Relaxed crystal structures

AuInSe2 (Cc), relaxed in r2SCAN:
{"group": "Cc", "cell": {"a": 9.325, "b": 9.408, "c": 6.873, "beta": 132.27}, "sites": [["Au", "4a", 0, 0.0076, 0], ["In", "4a", 0.1053, 0.3828, 0.4777], ["Se", "4a", 0.1949, 0.3607, 0.1922], ["Se", "4a", 0.2571, 0.1616, 0.8005]]}
